Relaxed structures from a DFT study of the etch step (*Si)(*SiH)SiF2 + HF(g) + H2O(g) → (*SiH)SiF3 + *SiH + H2O(g) (HF breaking the Si-Si back bond, with H2O as the proton's relay; once the site has reacted with 1 HF) on Si(110), with one H on each top Si atom

They can include metastable forms, forms that only their symmetry keeps from distorting, and reference structures, such as a clean host or a free molecule. Many lattices were held, and may come from another functional. Learned potentials proposed many of the starting structures, and made any amorphous part.

A slab (3 F, 25 H and 60 Si atoms), relaxed in r2SCAN+rVV10 with the first 24 atoms held:
88
Lattice="11.531 0 0 0 10.8715 0 0 0 27.5" pbc="T T F"
H 0 0.874 6
H 3.844 0.874 6
H 7.687 0.874 6
H 1.922 3.203 6
H 5.766 3.203 6
H 9.609 3.203 6
H 0 6.31 6
H 3.844 6.31 6
H 7.687 6.31 6
H 1.922 8.639 6
H 5.766 8.639 6
H 9.609 8.639 6
Si 0 0 7.214
Si 3.844 0 7.214
Si 7.687 0 7.214
Si 1.922 4.077 7.214
Si 5.766 4.077 7.214
Si 9.609 4.077 7.214
Si 0 5.436 7.214
Si 3.844 5.436 7.214
Si 7.687 5.436 7.214
Si 1.922 9.513 7.214
Si 5.766 9.513 7.214
Si 9.609 9.513 7.214
Si 3.844 1.36 9.125
Si 7.688 1.359 9.124
Si 11.524 1.365 9.122
Si 1.92 2.717 9.126
Si 5.765 2.717 9.123
Si 9.604 2.723 9.125
Si 0.002 6.793 9.125
Si 3.846 6.797 9.123
Si 7.689 6.791 9.142
Si 5.769 8.149 9.123
Si 9.612 8.149 9.128
Si 1.921 8.152 9.122
Si 11.526 0.007 11.036
Si 1.924 4.084 11.038
Si 5.761 4.078 11.038
Si 9.609 4.084 11.042
Si 0 5.441 11.048
Si 3.842 5.442 11.041
Si 1.912 9.526 11.026
Si 5.775 9.507 11.038
Si 3.849 10.861 11.035
Si 7.7 10.854 11.028
Si 7.681 5.432 11.075
Si 9.617 9.495 11.052
Si 7.707 1.332 12.941
Si 0.019 1.38 12.944
Si 1.955 2.718 12.945
Si 5.788 2.667 12.908
Si 9.612 2.711 12.941
Si 3.809 6.84 12.929
Si 1.89 8.186 12.946
Si 3.855 1.338 12.953
Si 7.643 6.787 13.01
Si 11.523 6.79 12.975
Si 9.59 8.145 12.989
Si 5.745 8.171 12.973
H 5.833 3.502 14.14
Si 0.008 0.03 14.852
Si 7.689 0.002 14.873
Si 9.682 4.045 14.858
Si 1.987 4.066 14.859
Si 0.062 5.382 14.859
Si 3.694 5.647 14.927
Si 1.911 9.542 14.866
Si 5.767 9.53 14.885
Si 9.625 9.558 14.876
Si 3.844 10.867 14.88
Si 8.033 5.692 15.075
H 5.024 5.05 15.172
H 8.763 6.751 15.84
H 3.401 6.603 16.028
H 0.005 0.903 16.065
H 3.841 0.889 16.077
H 7.677 0.902 16.065
H 1.993 3.21 16.083
H 9.667 3.17 16.068
H 0.035 6.233 16.086
H 5.777 8.639 16.085
H 1.878 8.672 16.078
H 9.675 8.744 16.125
F 6.113 3.51 16.765
Si 6.807 4.93 16.892
F 5.752 5.926 17.526
F 7.926 4.744 18.002

A slab (3 F, 25 H and 60 Si atoms), relaxed in r2SCAN+rVV10 with the first 24 atoms held:
88
Lattice="11.531 0 0 0 10.8715 0 0 0 27.5" pbc="T T F"
H 0 0.874 6
H 3.844 0.874 6
H 7.687 0.874 6
H 1.922 3.203 6
H 5.766 3.203 6
H 9.609 3.203 6
H 0 6.309 6
H 3.844 6.309 6
H 7.687 6.309 6
H 1.922 8.639 6
H 5.766 8.639 6
H 9.609 8.639 6
Si 0 0 7.214
Si 3.844 0 7.214
Si 7.687 0 7.214
Si 1.922 4.077 7.214
Si 5.766 4.077 7.214
Si 9.609 4.077 7.214
Si 0 5.436 7.214
Si 3.844 5.436 7.214
Si 7.687 5.436 7.214
Si 1.922 9.513 7.214
Si 5.766 9.513 7.214
Si 9.609 9.513 7.214
Si 3.844 1.36 9.125
Si 7.688 1.359 9.124
Si 11.524 1.364 9.122
Si 1.92 2.717 9.125
Si 5.765 2.717 9.121
Si 9.604 2.723 9.125
Si 0.001 6.793 9.125
Si 3.844 6.797 9.123
Si 7.689 6.79 9.143
Si 5.768 8.148 9.122
Si 9.612 8.149 9.127
Si 1.921 8.153 9.123
Si 11.525 0.007 11.037
Si 1.925 4.084 11.037
Si 5.761 4.077 11.036
Si 9.609 4.084 11.041
Si 0 5.44 11.047
Si 3.842 5.441 11.04
Si 1.911 9.527 11.027
Si 5.774 9.507 11.036
Si 3.849 10.861 11.035
Si 7.699 10.855 11.028
Si 7.681 5.431 11.075
Si 9.616 9.496 11.052
Si 7.706 1.333 12.94
Si 0.017 1.381 12.945
Si 1.954 2.719 12.945
Si 5.787 2.667 12.907
Si 9.611 2.712 12.942
Si 3.811 6.839 12.928
Si 1.89 8.184 12.944
Si 3.853 1.338 12.955
Si 7.643 6.787 13.011
Si 11.523 6.789 12.973
Si 9.589 8.144 12.987
Si 5.745 8.172 12.971
H 5.835 3.504 14.137
Si 0.007 0.029 14.851
Si 7.689 0.001 14.87
Si 9.68 4.048 14.86
Si 1.984 4.068 14.857
Si 0.06 5.384 14.858
Si 3.693 5.649 14.927
Si 1.911 9.541 14.863
Si 5.767 9.53 14.883
Si 9.624 9.556 14.874
Si 3.843 10.866 14.881
Si 8.03 5.695 15.078
H 5.019 5.046 15.179
H 8.758 6.754 15.844
H 3.398 6.609 16.025
H 0.004 0.898 16.065
H 3.841 0.886 16.079
H 7.679 0.902 16.061
H 1.991 3.211 16.079
H 9.667 3.174 16.07
H 0.035 6.237 16.085
H 5.781 8.637 16.083
H 1.877 8.673 16.076
H 9.673 8.741 16.122
F 6.118 3.501 16.754
Si 6.804 4.923 16.893
F 5.742 5.903 17.542
F 7.926 4.736 17.999
